Relaxed point defects in Na3Sb3As2O14 (P21/c)

Each is one defect in a periodic cell, named by the atoms that it adds and removes. Nearby atoms may have rearranged, and its site needn't be the most stable one. Unless it was free, the lattice is the bulk crystal's, which may come from another functional.

One interstitial Na atom (As4Na7O28Sb6), relaxed in r2SCAN with the lattice free:
45
Lattice="6.5879 -0.0136 0.0023 -0.0152 7.3937 -0.0027 2.7503 14.7771 12.079" pbc="T T T"
Sb 0.02 3.692 0.017
O 2.372 6.658 0.818
Na 3.044 1.492 0.873
O 5.581 5.073 0.985
O 1.727 3.96 1.128
O 5.981 2.208 1.156
As 2.144 5.445 1.911
O 5.354 7.373 2.398
O 3.479 5.093 2.914
Sb 5.47 5.488 2.906
O 0.923 5.788 3.047
O 3.757 9.464 3.012
O 1.225 8.786 3.063
Sb 5.801 9.18 3.058
O 5.925 11.068 3.595
As 2.529 9.059 4.122
O 5.34 13.257 4.837
O 2.99 7.595 4.925
O 5.752 8.761 5.005
Na 7.661 12.077 4.994
O 2.222 10.186 5.298
Sb 4.787 7.346 5.977
Na 4.303 11.22 6.082
Na 6.837 9.619 6.981
O 6.679 11.758 6.983
O 3.801 13.428 7.105
O 6.472 14.483 7.149
Na 2.091 15.065 7.105
O 4.207 8.829 7.201
As 6.737 13.009 8.04
O 3.651 11.139 8.437
O 8.208 13.353 8.804
O 8.427 16.547 8.831
Sb 3.631 12.985 9.071
Sb 3.91 16.712 9.118
O 5.911 17.017 9.188
O 5.656 12.884 9.336
O 3.823 14.841 9.683
As 7.305 16.73 10.121
O 7.657 18.2 10.935
O 3.271 19.969 10.937
O 3.736 17.096 11.059
O 7.214 15.464 11.165
Na 6.718 20.608 11.34
Na 2.882 14.833 12.048
